Relaxed structures: C2/c Y2MoO6(100) on Pm-3m SrTiO3(100)

1 cell of Y2MoO6(100) on 4 of SrTiO3(100), with [001] along [011]; the film is strained by +3.4% and +0.5% in the plane and −1.2% along its normal. The learned potential PET-MAD placed the film on the substrate, for up to three pairs of terminations. DFT then relaxed up to 6 Å on each side of the interface, with the rest of the substrate held and the rest of the film rigid, and the same atoms of each slab alone.

The interface (12 Mo, 132 O, 20 Sr, 20 Ti and 24 Y atoms), relaxed in r2SCAN+rVV10:
208
Lattice="3.902 3.902 0 -7.804 7.804 0 0 0 56" pbc="T T F"
O 1.948 1.948 7.072
O -1.954 5.85 7.072
O 1.948 5.85 7.072
O -1.954 9.752 7.072
Sr -3.898 3.904 7.28
Sr 0.004 3.904 7.28
Sr -7.8 7.806 7.28
Sr -3.898 7.806 7.28
O -0.001 1.949 9.018
Ti -1.95 1.952 8.972
Ti 1.952 1.952 8.972
O -1.952 3.9 9.017
O 1.95 3.9 9.017
Ti -5.852 5.854 8.972
O -3.903 5.851 9.018
Ti -1.95 5.854 8.972
O -0.001 5.851 9.018
O -5.854 7.802 9.017
O -1.952 7.802 9.017
O -3.903 9.753 9.018
Sr 0.002 0.001 11.025
O 1.95 1.949 10.983
Sr -3.9 3.903 11.025
Sr 0.002 3.903 11.025
O -1.952 5.851 10.983
O 1.95 5.851 10.983
Sr -3.9 7.805 11.025
O -1.952 9.753 10.983
Ti -1.951 1.951 12.918
O 0 1.951 12.918
Ti 1.951 1.951 12.918
O -1.951 3.902 12.918
O 1.951 3.902 12.918
Ti -5.853 5.853 12.918
O -3.902 5.853 12.918
Ti -1.951 5.853 12.918
O 0 5.853 12.918
O -5.853 7.804 12.918
O -1.951 7.804 12.918
O -3.902 9.755 12.918
Sr 0 0 14.869
O -1.951 1.951 14.869
O 1.951 1.951 14.869
Sr -3.902 3.902 14.869
Sr 0 3.902 14.869
O -5.853 5.853 14.869
O -1.951 5.853 14.869
Sr -3.902 7.804 14.869
Ti -1.951 1.951 16.82
O 0 1.951 16.82
Ti 1.951 1.951 16.82
O -1.951 3.902 16.82
O 1.951 3.902 16.82
Ti -5.853 5.853 16.82
O -3.902 5.853 16.82
Ti -1.951 5.853 16.82
O 0 5.853 16.82
O -5.853 7.804 16.82
O -1.951 7.804 16.82
O -3.902 9.755 16.82
Sr 0 0 18.771
O -1.951 1.951 18.771
O 1.951 1.951 18.771
Sr -3.902 3.902 18.771
Sr 0 3.902 18.771
O -5.853 5.853 18.771
O -1.951 5.853 18.771
Sr -3.902 7.804 18.771
Ti -1.982 1.984 20.729
O -0.03 2.026 20.726
O -2.054 3.921 20.749
O 2.007 3.879 20.716
O -0.024 5.77 20.667
Ti -5.814 5.865 20.733
Ti -1.952 5.867 20.742
O -3.88 5.959 20.711
O -5.914 7.789 20.658
O -1.864 7.822 20.748
O -3.882 9.692 20.725
Ti -5.829 9.759 20.704
Sr -0.002 0.062 22.469
Sr -0.001 3.906 22.569
O 1.795 5.835 22.636
Sr -3.858 7.854 22.632
O -5.837 9.582 22.612
O -5.731 5.886 22.729
O -1.904 5.934 22.752
Sr -0.043 7.775 22.77
O -3.877 10.003 24.176
O 0.106 1.849 24.3
O -1.875 3.77 24.348
O 1.815 3.968 24.282
Ti 2.111 2.176 24.527
Ti -1.597 1.925 24.586
Ti -2.122 5.62 24.746
O -3.934 6.036 24.65
Ti -5.911 6.245 24.703
O -0.882 6.801 25.212
O -5.671 8.011 25.169
O -2.422 9.089 26.081
O 2.603 2.612 26.425
O -0.083 3.905 26.487
O 2.425 5.293 26.495
O -2.519 4.902 26.556
Y -0.742 8.244 27.322
Y -4.378 8.32 27.308
Mo 2.914 3.977 27.616
Mo -1.149 4.371 27.734
O -7.134 8.314 28.118
O -0.556 5.962 28.343
O -4.784 6.437 28.403
O -2.546 8.059 28.579
O -4.674 9.948 28.801
O -0.796 2.978 28.889
O -2.949 4.301 28.884
O 1.719 4.317 28.895
Y 1.159 2.234 29.931
Y -2.607 9.972 29.907
Y 1.073 6.316 30.013
Y -2.943 6.361 29.958
O -6.501 8.108 31.009
O -0.923 6.378 31.071
O -0.92 1.732 31.21
O 0.526 4.146 31.211
O -4.658 6.007 31.331
O -3.006 8.277 31.355
O -4.82 10.53 31.522
O -2.414 4.173 31.563
Mo 3.362 4.297 32.312
Mo -0.808 4.546 32.309
Y -4.809 7.924 32.542
Y -1.075 8.098 32.541
O -0.393 5.9 33.464
O -6.974 8.595 33.471
O -0.709 3.26 33.561
O 2.068 4.398 33.561
O -5.643 6.128 33.991
O -2.87 7.258 33.994
O -3.185 4.623 34.083
O -4.402 9.734 34.083
Y 1.232 2.599 35.01
Y 1.399 6.328 35.013
Mo -2.766 5.973 35.248
Mo -3.034 10.131 35.237
O -1.173 6.373 36.012
O -6.535 7.804 36.024
O -0.57 2.263 36.192
O 1.072 4.529 36.193
O -4.079 6.36 36.395
O -2.637 8.835 36.396
O -2.659 4.137 36.487
O -4.872 10.233 36.489
Y -0.635 4.196 37.601
Y 3.001 4.46 37.604
Y -0.684 8.151 37.6
Y -4.761 8.312 37.602
O -0.579 6.226 38.715
O -6.682 8.431 38.714
O -5.267 6.197 38.813
O -2.81 7.631 38.811
O -0.972 2.495 39.013
O 1.29 4.131 39.012
O -2.816 4.758 39.182
O -4.266 10.094 39.19
Mo -2.407 6.332 39.963
Mo -6.577 6.581 39.961
Y 0.96 2.329 40.193
Y 1.128 6.057 40.193
O -1.037 6.728 41.123
O -6.162 7.935 41.116
O -3.701 6.433 41.213
O -2.576 9.197 41.212
O -0.835 1.489 41.646
O 0.293 4.261 41.643
O 2.752 2.756 41.735
O -2.367 3.965 41.735
Y -4.537 4.634 42.662
Y -4.37 8.363 42.665
Mo 3.171 4.106 42.9
Mo -0.999 4.362 42.889
O -0.598 5.937 43.676
O -6.942 8.408 43.663
O -4.684 6.549 43.867
O -2.452 8.216 43.865
O -0.59 3.046 44.032
O 1.854 4.513 44.042
O -2.817 4.464 44.16
O -4.527 10.098 44.155
Y -2.731 6.48 45.235
Y -2.517 10.169 45.236
Y 1.296 2.482 45.285
Y 1.284 6.396 45.292
O -0.689 6.659 46.163
O -6.245 8.314 46.162
O -0.688 1.872 46.549
O 0.67 4.409 46.548
O -4.453 6.278 46.788
O -2.723 8.45 46.788
O -2.323 4.333 46.99
O -4.665 10.58 46.985
Y -0.701 8.139 47.586
Y -4.762 8.299 47.584
Mo -0.424 0.521 47.771
Mo -0.675 4.672 47.775
O -0.76 6.161 48.772
O -6.739 8.242 48.77
O -0.515 3.439 48.913
O 2.242 4.581 48.908

The strained slab of C2/c Y2MoO6(100) alone (12 Mo, 72 O and 24 Y atoms), relaxed in r2SCAN+rVV10:
108
Lattice="3.902 3.902 0 -7.804 7.804 0 0 0 35.84" pbc="T T F"
O -1.05 1.307 6.671
O 0.105 4.053 6.671
O -2.609 4.341 6.815
O -4.664 10.299 6.814
Mo 3.042 3.983 7.812
Mo -1.122 4.242 7.813
Y -0.667 8.185 7.994
Y -4.72 8.338 7.994
O -0.765 5.894 8.585
O -7.011 8.243 8.583
O -4.868 6.297 8.789
O -2.707 8.038 8.791
O -0.854 2.888 9.029
O 1.689 4.25 9.029
O -3.078 4.257 9.416
O -4.745 9.83 9.414
Y 1.064 2.26 10.264
Y 1.059 6.166 10.272
Y -2.913 6.309 10.336
Y -2.694 9.992 10.336
O -0.901 6.368 11.399
O -6.529 8.108 11.397
O -0.959 1.709 11.517
O 0.509 4.135 11.514
O -4.66 6.015 11.694
O -2.987 8.246 11.695
O -4.804 10.513 11.949
O -2.402 4.186 11.952
Mo 3.367 4.3 12.667
Mo -0.804 4.549 12.664
Y -4.805 7.927 12.897
Y -1.071 8.101 12.896
O -0.388 5.903 13.819
O -6.97 8.598 13.826
O -0.705 3.263 13.916
O 2.072 4.401 13.916
O -5.639 6.131 14.346
O -2.865 7.261 14.349
O -3.18 4.626 14.438
O -4.398 9.737 14.438
Y 1.237 2.602 15.365
Y 1.403 6.331 15.368
Mo -2.762 5.975 15.603
Mo -3.03 10.134 15.592
O -1.169 6.376 16.367
O -6.531 7.807 16.379
O -0.566 2.265 16.547
O 1.076 4.532 16.549
O -4.074 6.363 16.75
O -2.655 4.14 16.842
O -2.633 8.838 16.751
O -4.867 10.236 16.845
Y -0.631 4.199 17.956
Y 3.005 4.463 17.959
Y -0.68 8.154 17.955
Y -4.757 8.315 17.957
O -0.575 6.229 19.07
O -6.678 8.434 19.069
O -5.263 6.199 19.168
O -2.806 7.634 19.166
O -0.968 2.498 19.368
O 1.294 4.133 19.367
O -2.811 4.761 19.537
O -4.262 10.096 19.545
Mo -2.402 6.335 20.319
Mo -6.573 6.584 20.316
Y 0.964 2.332 20.548
Y 1.132 6.06 20.549
O -1.033 6.731 21.478
O -6.157 7.938 21.471
O -3.697 6.436 21.568
O -2.572 9.2 21.568
O -0.83 1.492 22.001
O 0.298 4.264 21.998
O 2.756 2.759 22.09
O -2.363 3.968 22.09
Y -4.532 4.637 23.017
Y -4.366 8.366 23.02
Mo -0.995 4.365 23.244
Mo 3.175 4.108 23.255
O -0.594 5.94 24.031
O -6.938 8.411 24.019
O -4.679 6.552 24.222
O -2.447 8.219 24.22
O -0.586 3.049 24.387
O 1.859 4.516 24.397
O -2.813 4.467 24.515
O -4.523 10.101 24.51
Y 1.301 2.485 25.641
Y 1.288 6.399 25.647
Y -2.727 6.483 25.59
Y -2.513 10.172 25.591
O -0.685 6.661 26.518
O -6.241 8.317 26.517
O -0.684 1.875 26.904
O 0.675 4.412 26.903
O -4.449 6.281 27.143
O -2.718 8.453 27.143
O -2.318 4.336 27.345
O -4.66 10.583 27.34
Y -0.697 8.142 27.941
Y -4.758 8.302 27.939
Mo -0.42 0.524 28.126
Mo -0.671 4.675 28.13
O -0.756 6.164 29.128
O -6.735 8.245 29.125
O -0.511 3.442 29.268
O 2.246 4.584 29.263

The interface (12 Mo, 132 O, 20 Sr, 20 Ti and 24 Y atoms), relaxed in r2SCAN+rVV10:
208
Lattice="3.902 3.902 0 -7.804 7.804 0 0 0 56" pbc="T T F"
O 0.046 1.98 7.167
O -1.913 3.937 7.161
O 1.989 3.937 7.161
O -3.856 5.881 7.167
O 0.046 5.881 7.167
O -5.815 7.839 7.161
O -1.913 7.839 7.161
O -3.856 9.783 7.167
Ti 1.89 1.905 7.255
Ti -2.012 5.806 7.255
Ti 1.89 5.806 7.255
Ti -2.012 9.708 7.255
Sr -0.035 3.886 8.995
Sr 3.867 3.886 8.995
Sr -3.937 7.787 8.995
Sr -0.035 7.787 8.995
O -1.932 1.957 9.095
O -5.834 5.859 9.095
O -1.932 5.859 9.095
O -5.834 9.761 9.095
O 0.022 1.952 11.046
O -1.923 3.902 11.046
O 1.979 3.902 11.046
O -3.88 5.854 11.046
O 0.022 5.854 11.046
O -5.825 7.804 11.046
O -1.923 7.804 11.046
O -3.88 9.756 11.046
Ti 1.908 1.948 11.063
Ti -1.994 5.85 11.063
Ti 1.908 5.85 11.063
Ti -1.994 9.752 11.063
Sr 0 0 12.985
O -1.951 1.951 12.985
O 1.951 1.951 12.985
Sr -3.902 3.902 12.985
Sr 0 3.902 12.985
O -5.853 5.853 12.985
O -1.951 5.853 12.985
Sr -3.902 7.804 12.985
Ti -1.951 1.951 14.936
O 0 1.951 14.936
Ti 1.951 1.951 14.936
O -1.951 3.902 14.936
O 1.951 3.902 14.936
Ti -5.853 5.853 14.936
O -3.902 5.853 14.936
Ti -1.951 5.853 14.936
O 0 5.853 14.936
O -5.853 7.804 14.936
O -1.951 7.804 14.936
O -3.902 9.755 14.936
Sr 0 0 16.887
O -1.951 1.951 16.887
O 1.951 1.951 16.887
Sr -3.902 3.902 16.887
Sr 0 3.902 16.887
O -5.853 5.853 16.887
O -1.951 5.853 16.887
Sr -3.902 7.804 16.887
Ti -1.951 1.951 18.838
O 0 1.951 18.838
Ti 1.951 1.951 18.838
O -1.951 3.902 18.838
O 1.951 3.902 18.838
Ti -5.853 5.853 18.838
O -3.902 5.853 18.838
Ti -1.951 5.853 18.838
O 0 5.853 18.838
O -5.853 7.804 18.838
O -1.951 7.804 18.838
O -3.902 9.755 18.838
O 1.884 2.026 20.737
O -5.779 5.786 20.737
O -1.976 1.996 20.836
Sr 0.003 3.875 20.766
O -1.906 5.828 20.836
Sr -3.915 7.813 20.762
Sr -0.027 7.807 20.766
Sr -3.894 11.693 20.762
O -5.793 7.833 22.582
O -3.873 9.815 22.583
O 1.834 3.947 22.709
O -3.857 5.736 22.709
Ti -1.988 5.81 22.747
Ti 1.907 5.816 22.748
O -1.891 3.872 22.847
O -0.03 5.913 22.847
Ti -5.85 9.732 22.757
Ti -1.974 9.758 22.756
O -0.058 1.871 22.874
O -2.032 7.745 22.875
O -5.731 6.05 24.518
O -5.656 9.876 24.518
Sr -0.004 3.817 24.587
Sr -0.086 7.801 24.587
Sr -3.964 7.856 24.622
Sr -3.852 11.645 24.621
O -2.018 5.576 25.091
O 1.673 5.786 25.09
O 0.267 1.815 26.391
O -2.088 8.073 26.391
O -6.675 6.892 26.779
O -4.815 8.934 26.781
Y -2.045 5.843 27.331
Y 1.94 5.76 27.332
Mo 1.586 1.702 27.632
Mo -2.2 9.393 27.631
O 2.037 3.405 28.096
O -4.399 5.942 28.094
O -2.296 3.854 28.278
O -0.049 5.51 28.28
O -0.336 1.841 28.835
O -2.061 7.471 28.834
O -5.985 8.347 29.021
O -3.358 9.627 29.021
Y 3.676 3.804 29.942
Y -0.335 3.851 29.868
Y -0.053 7.47 29.868
Y -3.999 7.583 29.938
O 1.667 3.889 30.972
O -3.91 5.575 30.97
O -6.12 7.057 31.206
O -4.653 9.481 31.203
O -2.047 3.497 31.256
O -0.406 5.759 31.257
O 0.187 1.671 31.514
O -2.223 8.005 31.51
Mo 1.79 2.045 32.261
Mo -1.843 9.6 32.263
Y -2.21 5.423 32.493
Y 1.524 5.597 32.492
O 2.206 3.399 33.416
O -4.375 6.094 33.423
O -5.914 8.563 33.512
O -3.137 9.701 33.513
O -3.045 3.627 33.943
O -0.271 4.757 33.946
O -0.586 2.122 34.035
O -1.803 7.233 34.035
Y -7.708 7.729 34.964
Y -3.973 7.902 34.962
Mo -0.167 3.471 35.2
Mo -0.436 7.63 35.189
O 1.426 3.872 35.963
O -3.936 5.303 35.976
O -5.776 7.565 36.144
O -4.133 9.832 36.145
O -1.48 3.859 36.346
O -0.038 6.334 36.348
O -0.06 1.636 36.438
O -2.273 7.732 36.441
Y 1.915 5.65 37.552
Y -2.163 5.811 37.554
Y -5.84 9.499 37.553
Y -2.204 9.763 37.555
O 2.02 3.725 38.667
O -4.083 5.93 38.666
O -2.668 3.696 38.764
O -0.211 5.13 38.763
O -6.178 7.798 38.965
O -3.915 9.434 38.963
O -0.217 2.257 39.133
O -1.667 7.593 39.142
Mo 0.192 3.831 39.915
Mo -3.979 4.08 39.913
Y -4.245 7.632 40.144
Y -4.077 11.36 40.145
O 1.562 4.227 41.074
O -3.563 5.434 41.068
O -1.102 3.932 41.164
O 0.023 6.696 41.164
O -6.04 6.792 41.597
O -4.912 9.564 41.594
O 0.232 1.464 41.686
O -2.453 8.059 41.687
Y -1.938 2.133 42.614
Y -1.771 5.862 42.616
Mo 1.599 1.861 42.841
Mo -2.035 9.408 42.851
O 2.001 3.436 43.628
O -4.343 5.907 43.615
O -2.085 4.048 43.819
O 0.147 5.715 43.816
O -5.795 8.349 43.984
O -3.351 9.816 43.993
O -0.219 1.963 44.112
O -1.928 7.597 44.107
Y 3.883 3.895 45.244
Y -0.133 3.979 45.187
Y 0.082 7.668 45.188
Y -3.909 7.785 45.237
O 1.91 4.157 46.114
O -3.646 5.813 46.113
O -5.893 7.175 46.501
O -4.535 9.712 46.5
O -1.854 3.777 46.739
O -0.124 5.949 46.74
O 0.276 1.832 46.942
O -2.066 8.079 46.937
Y 1.898 5.638 47.538
Y -2.163 5.798 47.535
Mo 1.924 2.171 47.726
Mo -5.63 5.824 47.723
O 1.838 3.66 48.724
O -4.141 5.741 48.722
O -5.72 8.742 48.865
O -2.963 9.884 48.86
